Relaxed structures: ZrTa2Ir9

One point defect at a time was put into ZrTa2Ir9: Ir-on-Ta antisite; Ir vacancy (site 2 of 4); H interstitial. The perfect cell has 24 atoms. Its lattice was held, and the atoms relaxed.

A neutral Ir-on-Ta antisite in ZrTa2Ir9 (P4/mmm), 24-atom cell, relaxed in r2SCAN:
{"group": "I4mm", "cell": {"a": 5.54, "c": 23.501}, "sites": [["Ir", "2a", 0, 0, 0.8331], ["Ir", "4b", 0, 0.5, 0.168], ["Ir", "4b", 0, 0.5, 0.3323], ["Ir", "4b", 0, 0.5, 0.4998], ["Ir", "8c", 0.2469, 0.2469, 0.9131], ["Ir", "8c", 0.2471, 0.2471, 0.7505], ["Ir", "8c", 0.2497, 0.2497, 0.0863], ["Ta", "2a", 0, 0, 0.1677], ["Ta", "2a", 0, 0, 0.3335], ["Ta", "2a", 0, 0, 0.6652], ["Zr", "2a", 0, 0, 0.001], ["Zr", "2a", 0, 0, 0.5]]}

A neutral Ir-on-Ta antisite in ZrTa2Ir9 (P4/mmm), 24-atom cell, relaxed in PBEsol:
{"group": "I4mm", "cell": {"a": 5.516, "c": 23.395}, "sites": [["Ir", "2a", 0, 0, 0.8331], ["Ir", "4b", 0, 0.5, 0.1679], ["Ir", "4b", 0, 0.5, 0.3324], ["Ir", "4b", 0, 0.5, 0.4998], ["Ir", "8c", 0.2471, 0.2471, 0.9134], ["Ir", "8c", 0.2473, 0.2473, 0.7505], ["Ir", "8c", 0.2498, 0.2498, 0.086], ["Ta", "2a", 0, 0, 0.1673], ["Ta", "2a", 0, 0, 0.3335], ["Ta", "2a", 0, 0, 0.6654], ["Zr", "2a", 0, 0, 0.0009], ["Zr", "2a", 0, 0, 0.5]]}

A neutral Ir vacancy (site 2 of 4) in ZrTa2Ir9 (P4/mmm), 24-atom cell, relaxed in r2SCAN:
{"group": "Fmmm", "cell": {"a": 7.835, "b": 7.835, "c": 23.501}, "sites": [["Ir", "4a", 0, 0, 0], ["Ir", "8c", 0, 0.25, 0.25], ["Ir", "8e", 0.25, 0.25, 0], ["Ir", "8i", 0, 0, 0.1625], ["Ir", "8i", 0, 0, 0.3368], ["Ir", "16j", 0.25, 0.25, 0.1633], ["Ir", "16m", 0, 0.2485, 0.0818], ["Ta", "16n", 0.244, 0, 0.4182], ["Zr", "8d", 0.25, 0, 0.25]]}

A neutral Ir vacancy (site 2 of 4) in ZrTa2Ir9 (P4/mmm), 24-atom cell, relaxed in PBEsol:
{"group": "Fmmm", "cell": {"a": 7.801, "b": 7.801, "c": 23.395}, "sites": [["Ir", "4a", 0, 0, 0], ["Ir", "8c", 0, 0.25, 0.25], ["Ir", "8e", 0.25, 0.25, 0], ["Ir", "8i", 0, 0, 0.1627], ["Ir", "8i", 0, 0, 0.3365], ["Ir", "16j", 0.25, 0.25, 0.1635], ["Ir", "16m", 0, 0.2481, 0.0819], ["Ta", "16n", 0.2438, 0, 0.4183], ["Zr", "8d", 0.25, 0, 0.25]]}

A neutral H interstitial in ZrTa2Ir9 (P4/mmm), 24-atom cell, relaxed in r2SCAN:
{"group": "I4mm", "cell": {"a": 5.54, "c": 23.501}, "sites": [["H", "2a", 0, 0, 0.4244], ["Ir", "2a", 0, 0, 0.1675], ["Ir", "2a", 0, 0, 0.3308], ["Ir", "2a", 0, 0, 0.5015], ["Ir", "2a", 0, 0, 0.6675], ["Ir", "2a", 0, 0, 0.8317], ["Ir", "2a", 0, 0, 0.9998], ["Ir", "8c", 0.2474, 0.2474, 0.9133], ["Ir", "8c", 0.2498, 0.2498, 0.086], ["Ir", "8c", 0.2499, 0.2499, 0.7495], ["Ta", "4b", 0, 0.5, 0.166], ["Ta", "4b", 0, 0.5, 0.3321], ["Zr", "4b", 0, 0.5, 0.0005]]}

A neutral H interstitial in ZrTa2Ir9 (P4/mmm), 24-atom cell, relaxed in PBEsol:
{"group": "I4mm", "cell": {"a": 5.516, "c": 23.395}, "sites": [["H", "2a", 0, 0, 0.4229], ["Ir", "2a", 0, 0, 0.1675], ["Ir", "2a", 0, 0, 0.331], ["Ir", "2a", 0, 0, 0.5016], ["Ir", "2a", 0, 0, 0.6674], ["Ir", "2a", 0, 0, 0.8318], ["Ir", "2a", 0, 0, 0.9999], ["Ir", "8c", 0.2471, 0.2471, 0.9137], ["Ir", "8c", 0.2498, 0.2498, 0.0858], ["Ir", "8c", 0.2499, 0.2499, 0.7496], ["Ta", "4b", 0, 0.5, 0.1661], ["Ta", "4b", 0, 0.5, 0.3323], ["Zr", "4b", 0, 0.5, 0.0005]]}
